Relaxed structures from a DFT study of a single Ru adatom on Ru(0001) with Al in a quarter of its top layer

They can include metastable forms and reference structures, such as a clean host or a free molecule. Learned potentials proposed many of the starting structures, and made any amorphous part.

A clean slab (Al4Ru60, net moment 6.7 μB), relaxed in r2SCAN+rVV10 with the first 32 atoms held:
64
Lattice="10.7864 0 0 5.3932 9.3413 0 0 0 21.9" pbc="T T F"
Ru 1.348 2.334 2
Ru 4.045 2.334 2
Ru 6.741 2.334 2
Ru 9.438 2.334 2
Ru 2.696 4.67 2
Ru 5.393 4.67 2
Ru 8.089 4.67 2
Ru 10.786 4.67 2
Ru 4.045 7.005 2
Ru 6.741 7.005 2
Ru 9.438 7.005 2
Ru 12.134 7.005 2
Ru 5.393 9.34 2
Ru 8.09 9.34 2
Ru 10.786 9.34 2
Ru 13.483 9.34 2
Ru 2.696 1.556 4.127
Ru 5.393 1.556 4.127
Ru 8.089 1.556 4.127
Ru 10.786 1.556 4.127
Ru 4.045 3.891 4.127
Ru 6.741 3.891 4.127
Ru 9.438 3.891 4.127
Ru 12.134 3.891 4.127
Ru 5.393 6.226 4.127
Ru 8.089 6.226 4.127
Ru 10.786 6.226 4.127
Ru 13.483 6.226 4.127
Ru 6.741 8.562 4.127
Ru 9.438 8.562 4.127
Ru 12.134 8.562 4.127
Ru 14.831 8.562 4.127
Ru 2.696 0.015 6.231
Ru 8.089 0.015 6.231
Ru 1.362 2.326 6.231
Ru 4.031 2.326 6.231
Ru 6.755 2.326 6.231
Ru 9.424 2.326 6.231
Ru 5.393 4.686 6.231
Ru 10.786 4.686 6.231
Ru 4.059 6.997 6.231
Ru 6.727 6.997 6.231
Ru 9.452 6.997 6.231
Ru 12.12 6.997 6.231
Ru 2.696 4.67 6.256
Ru 8.089 4.67 6.256
Ru 5.393 9.34 6.256
Ru 10.786 9.34 6.256
Ru 5.393 1.551 8.316
Ru 10.786 1.551 8.316
Ru 4.041 3.893 8.316
Ru 6.745 3.893 8.316
Ru 9.434 3.893 8.316
Ru 12.139 3.893 8.316
Ru 8.089 6.222 8.316
Ru 13.483 6.222 8.316
Ru 6.737 8.564 8.316
Ru 9.442 8.564 8.316
Ru 12.13 8.564 8.316
Ru 14.835 8.564 8.316
Al 2.696 1.556 8.508
Al 8.089 1.556 8.508
Al 5.393 6.226 8.508
Al 10.786 6.226 8.508

A clean slab (Al4Ru60), relaxed in PBEsol with the first 32 atoms held:
64
Lattice="10.7644 0 0 5.3822 9.3222 0 0 0 21.8553" pbc="T T F"
Ru 1.345 2.329 1.996
Ru 4.036 2.329 1.996
Ru 6.728 2.329 1.996
Ru 9.418 2.329 1.996
Ru 2.691 4.66 1.996
Ru 5.382 4.66 1.996
Ru 8.073 4.66 1.996
Ru 10.764 4.66 1.996
Ru 4.036 6.991 1.996
Ru 6.727 6.991 1.996
Ru 9.419 6.991 1.996
Ru 12.11 6.991 1.996
Ru 5.382 9.321 1.996
Ru 8.073 9.321 1.996
Ru 10.764 9.321 1.996
Ru 13.455 9.321 1.996
Ru 2.691 1.553 4.118
Ru 5.382 1.552 4.118
Ru 8.073 1.553 4.118
Ru 10.764 1.552 4.118
Ru 4.036 3.883 4.118
Ru 6.728 3.883 4.118
Ru 9.418 3.883 4.118
Ru 12.11 3.883 4.118
Ru 5.382 6.214 4.118
Ru 8.073 6.214 4.118
Ru 10.764 6.214 4.118
Ru 13.455 6.214 4.118
Ru 6.727 8.544 4.118
Ru 9.419 8.544 4.118
Ru 12.11 8.544 4.118
Ru 14.801 8.544 4.118
Ru 2.691 0.013 6.218
Ru 8.073 0.013 6.218
Ru 1.357 2.322 6.218
Ru 4.024 2.322 6.218
Ru 6.74 2.322 6.218
Ru 9.406 2.322 6.218
Ru 2.691 4.66 6.244
Ru 5.382 4.674 6.218
Ru 8.073 4.66 6.244
Ru 10.764 4.674 6.218
Ru 4.049 6.984 6.218
Ru 6.715 6.984 6.218
Ru 9.431 6.984 6.218
Ru 12.097 6.984 6.218
Ru 5.382 9.321 6.244
Ru 10.764 9.321 6.244
Ru 5.382 1.55 8.298
Ru 10.764 1.55 8.298
Ru 4.034 3.885 8.298
Ru 6.73 3.885 8.298
Ru 9.416 3.885 8.298
Ru 12.112 3.885 8.298
Ru 8.073 6.211 8.298
Ru 13.455 6.211 8.298
Ru 6.725 8.546 8.298
Ru 9.421 8.546 8.298
Ru 12.107 8.546 8.298
Ru 14.803 8.546 8.298
Al 2.691 1.553 8.489
Al 8.073 1.553 8.489
Al 5.382 6.214 8.489
Al 10.764 6.214 8.489

A clean slab (Al4Ru60), relaxed in RPBE with the first 32 atoms held:
64
Lattice="10.9376 0 0 5.4688 9.4723 0 0 0 22.207" pbc="T T F"
Ru 1.367 2.367 2.028
Ru 4.101 2.367 2.028
Ru 6.836 2.367 2.028
Ru 9.57 2.367 2.028
Ru 2.734 4.735 2.028
Ru 5.468 4.735 2.028
Ru 8.203 4.735 2.028
Ru 10.937 4.735 2.028
Ru 4.101 7.103 2.028
Ru 6.836 7.103 2.028
Ru 9.57 7.103 2.028
Ru 12.304 7.103 2.028
Ru 5.469 9.471 2.028
Ru 8.203 9.471 2.028
Ru 10.937 9.471 2.028
Ru 13.672 9.471 2.028
Ru 2.734 1.578 4.184
Ru 5.468 1.578 4.184
Ru 8.203 1.578 4.184
Ru 10.937 1.578 4.184
Ru 4.101 3.946 4.184
Ru 6.836 3.946 4.184
Ru 9.57 3.946 4.184
Ru 12.305 3.946 4.184
Ru 5.468 6.314 4.184
Ru 8.203 6.314 4.184
Ru 10.937 6.314 4.184
Ru 13.672 6.314 4.184
Ru 6.836 8.682 4.184
Ru 9.57 8.682 4.184
Ru 12.305 8.682 4.184
Ru 15.039 8.682 4.184
Ru 2.734 0.014 6.315
Ru 8.203 0.014 6.315
Ru 1.38 2.36 6.315
Ru 4.088 2.36 6.315
Ru 6.848 2.36 6.315
Ru 9.557 2.36 6.315
Ru 2.734 4.735 6.346
Ru 5.468 4.75 6.315
Ru 8.203 4.735 6.346
Ru 10.937 4.75 6.315
Ru 4.114 7.096 6.315
Ru 6.823 7.096 6.315
Ru 9.583 7.096 6.315
Ru 12.292 7.096 6.315
Ru 5.469 9.471 6.346
Ru 10.937 9.471 6.346
Ru 5.468 1.574 8.429
Ru 10.937 1.574 8.429
Ru 4.098 3.947 8.429
Ru 6.839 3.947 8.429
Ru 9.567 3.947 8.429
Ru 12.307 3.947 8.429
Ru 8.203 6.31 8.429
Ru 13.672 6.31 8.429
Ru 6.833 8.684 8.429
Ru 9.573 8.684 8.429
Ru 12.302 8.684 8.429
Ru 15.042 8.684 8.429
Al 2.734 1.578 8.599
Al 8.203 1.578 8.599
Al 5.468 6.314 8.599
Al 10.937 6.314 8.599
